Relaxed structures: Fm-3m RbF(100) on I4/mmm Sr2TiO4(001)

5 cells of RbF(100) on 5 of Sr2TiO4(001), with [03-1] along [2-10]; the film is strained by −1.8% and −1.8% in the plane and +1.0% along its normal. The learned potential PET-MAD placed the film on the substrate, for up to three pairs of terminations. DFT then relaxed up to 6 Å on each side of the interface, with the rest of the substrate held and the rest of the film rigid, and the same atoms of each slab alone.

The interface (35 F, 60 O, 35 Rb, 30 Sr and 15 Ti atoms), relaxed in r2SCAN+rVV10:
175
Lattice="3.8813 7.7626 0 -7.7626 3.8813 0 0 0 50.4" pbc="T T F"
O -3.888 3.88 7.02
O -0.007 3.88 7.02
O -3.888 7.762 7.02
O -0.007 7.762 7.02
O 3.874 7.762 7.02
Sr -1.936 1.946 7.187
Sr -5.817 5.828 7.187
Sr -1.936 5.828 7.187
Sr 1.946 5.828 7.187
Sr -1.936 9.709 7.187
Ti 0.002 0.004 8.96
O -3.884 1.941 8.972
O -0.003 1.942 8.972
O -5.825 3.882 8.974
Ti -3.879 3.885 8.96
O -1.944 3.882 8.974
Ti 0.002 3.885 8.96
O 1.937 3.883 8.974
O -3.884 5.823 8.972
O -0.003 5.823 8.972
Ti -3.879 7.767 8.96
O -1.944 7.764 8.974
Ti 0.002 7.767 8.96
O 1.937 7.764 8.974
O -3.884 9.704 8.972
Sr -1.939 1.944 10.819
Sr -5.82 5.825 10.819
Sr -1.939 5.825 10.819
Sr 1.942 5.825 10.819
Sr -1.939 9.706 10.819
O -3.886 3.882 10.973
O -0.005 3.882 10.973
O -3.886 7.764 10.973
O -0.005 7.763 10.973
O 3.876 7.763 10.973
O -1.941 1.941 13.286
O -5.822 5.822 13.286
O -1.941 5.822 13.286
O 1.941 5.822 13.286
O -1.941 9.703 13.286
Sr 0 0 13.445
Sr -3.881 3.881 13.445
Sr 0 3.881 13.445
Sr -3.881 7.763 13.445
Sr 0 7.763 13.445
O -3.881 1.941 15.276
Ti -1.941 1.941 15.276
O 0 1.941 15.276
O -5.822 3.881 15.276
O -1.941 3.881 15.276
O 1.941 3.881 15.276
Ti -5.822 5.822 15.276
O -3.881 5.822 15.276
Ti -1.941 5.822 15.276
O 0 5.822 15.276
Ti 1.941 5.822 15.276
O -1.941 7.763 15.276
O 1.941 7.763 15.276
O -3.881 9.703 15.276
Ti -1.941 9.703 15.276
Sr 0 0 17.107
Sr -3.881 3.881 17.107
Sr 0 3.881 17.107
Sr -3.881 7.763 17.107
Sr 0 7.763 17.107
O -1.941 1.941 17.266
O -5.822 5.822 17.266
O -1.941 5.822 17.266
O 1.941 5.822 17.266
O -1.941 9.703 17.266
O -3.872 3.873 19.575
O -0.016 3.899 19.578
O -3.855 7.75 19.572
O -0.005 7.768 19.571
O 3.859 7.761 19.566
Sr -1.973 1.92 19.729
Sr -5.8 5.82 19.714
Sr -1.932 5.844 19.731
Sr 1.921 5.845 19.719
Sr -1.915 9.673 19.727
O -5.832 3.885 21.541
Ti -0.011 3.902 21.544
O -5.819 7.764 21.544
Ti -3.888 11.625 21.539
O -3.882 1.943 21.578
O 0 1.943 21.563
Ti -3.881 3.853 21.581
O -1.941 3.877 21.609
O -3.88 5.817 21.564
O -0.001 5.825 21.588
Ti -3.848 7.76 21.577
O -1.936 7.757 21.596
O 1.941 7.758 21.573
O -3.883 9.697 21.561
Ti -0.01 7.774 21.663
Sr -5.837 5.858 23.235
Sr 1.936 5.754 23.307
Sr -1.77 1.898 23.403
Sr -2.048 5.734 23.431
Sr -1.963 9.826 23.447
O -3.95 3.892 23.526
O 0.038 3.898 23.534
O -3.881 7.739 23.531
O 3.867 7.744 23.517
O 0.03 7.798 23.552
F -2.089 10.37 26.026
F -0.699 1.908 26.166
F -2.732 5.12 26.155
Rb -3.346 2.302 26.385
Rb -0.088 4.569 26.369
Rb -5.497 5.345 26.434
Rb 2.989 7.005 26.37
Rb -2.505 7.742 26.395
F -5.211 8.098 26.582
F 0.277 7.317 26.713
Rb -0.555 1.908 29.191
F -3.261 2.347 29.216
Rb -2.827 5.051 29.207
F -5.579 5.353 29.162
Rb -2.079 10.404 29.24
F -0.169 4.585 29.294
F 3.022 6.972 29.252
Rb 0.266 7.324 29.311
F -2.488 7.738 29.27
Rb -5.217 8.134 29.272
F -0.531 1.904 32.068
Rb -3.248 2.292 32.068
Rb -0.143 4.62 32.068
F -2.86 5.009 32.068
Rb -5.577 5.397 32.068
Rb 2.962 6.949 32.068
F 0.245 7.337 32.068
Rb -2.472 7.726 32.068
F -5.189 8.114 32.068
F -2.084 10.443 32.068
Rb -0.531 1.904 34.889
F -3.248 2.292 34.889
F -0.143 4.62 34.889
Rb -2.86 5.009 34.889
F -5.577 5.397 34.889
F 2.962 6.949 34.889
Rb 0.245 7.337 34.889
F -2.472 7.726 34.889
Rb -5.189 8.114 34.889
Rb -2.084 10.443 34.889
F -0.531 1.904 37.711
Rb -3.248 2.292 37.711
Rb -0.143 4.62 37.711
F -2.86 5.009 37.711
Rb -5.577 5.397 37.711
Rb 2.962 6.949 37.711
F 0.245 7.337 37.711
Rb -2.472 7.726 37.711
F -5.189 8.114 37.711
F -2.084 10.443 37.711
Rb -0.524 1.911 40.527
Rb -2.853 5.016 40.527
Rb 0.252 7.345 40.527
Rb -5.182 8.121 40.527
Rb -2.077 10.45 40.527
F -3.246 2.298 40.56
F -0.141 4.627 40.56
F -5.575 5.403 40.56
F 2.964 6.955 40.56
F -2.47 7.732 40.56
F -0.535 1.904 43.301
F -2.863 5.009 43.301
F 0.242 7.338 43.301
F -5.192 8.114 43.301
F -2.087 10.443 43.301
Rb -3.25 2.293 43.361
Rb -0.145 4.622 43.361
Rb -5.579 5.398 43.361
Rb 2.96 6.95 43.361
Rb -2.474 7.727 43.361

The strained slab of Fm-3m RbF(100) alone (35 F and 35 Rb atoms), relaxed in r2SCAN+rVV10:
70
Lattice="3.8813 7.7626 0 -7.7626 3.8813 0 0 0 30.24" pbc="T T F"
Rb -3.251 2.29 6.648
Rb -0.146 4.619 6.648
Rb -5.58 5.395 6.648
Rb 2.959 6.947 6.648
Rb -2.475 7.724 6.648
F -0.536 1.901 6.708
F -2.864 5.006 6.708
F 0.241 7.335 6.708
F -5.193 8.111 6.708
F -2.088 10.44 6.708
Rb -0.533 1.901 9.484
F -3.252 2.29 9.454
F -0.147 4.618 9.454
Rb -2.862 5.006 9.484
F -5.581 5.395 9.454
F 2.958 6.947 9.454
Rb 0.243 7.335 9.484
F -2.476 7.724 9.454
Rb -5.191 8.111 9.484
Rb -2.086 10.44 9.484
F -0.532 1.901 12.299
Rb -3.249 2.289 12.299
Rb -0.144 4.617 12.299
F -2.861 5.006 12.299
Rb -5.578 5.394 12.299
Rb 2.961 6.946 12.299
F 0.244 7.334 12.299
Rb -2.473 7.723 12.299
F -5.19 8.111 12.299
F -2.085 10.439 12.299
Rb -0.532 1.901 15.121
F -3.249 2.289 15.121
F -0.144 4.617 15.121
Rb -2.861 5.006 15.121
F -5.578 5.394 15.121
F 2.961 6.946 15.121
Rb 0.244 7.334 15.121
F -2.473 7.723 15.121
Rb -5.19 8.111 15.121
Rb -2.085 10.439 15.121
F -0.532 1.901 17.942
Rb -3.249 2.289 17.942
Rb -0.144 4.617 17.942
F -2.861 5.006 17.942
Rb -5.578 5.394 17.942
Rb 2.961 6.946 17.942
F 0.244 7.334 17.942
Rb -2.473 7.723 17.942
F -5.19 8.111 17.942
F -2.085 10.439 17.942
Rb -0.525 1.908 20.759
F -3.247 2.295 20.792
F -0.142 4.623 20.792
Rb -2.854 5.013 20.759
F -5.576 5.4 20.792
F 2.963 6.952 20.792
Rb 0.251 7.342 20.759
F -2.471 7.729 20.792
Rb -5.183 8.118 20.759
Rb -2.078 10.447 20.759
F -0.536 1.901 23.532
F -2.864 5.006 23.532
F 0.241 7.334 23.532
F -5.193 8.111 23.532
F -2.088 10.439 23.532
Rb -3.251 2.29 23.592
Rb -0.146 4.619 23.592
Rb -5.58 5.395 23.592
Rb 2.959 6.947 23.592
Rb -2.475 7.723 23.592
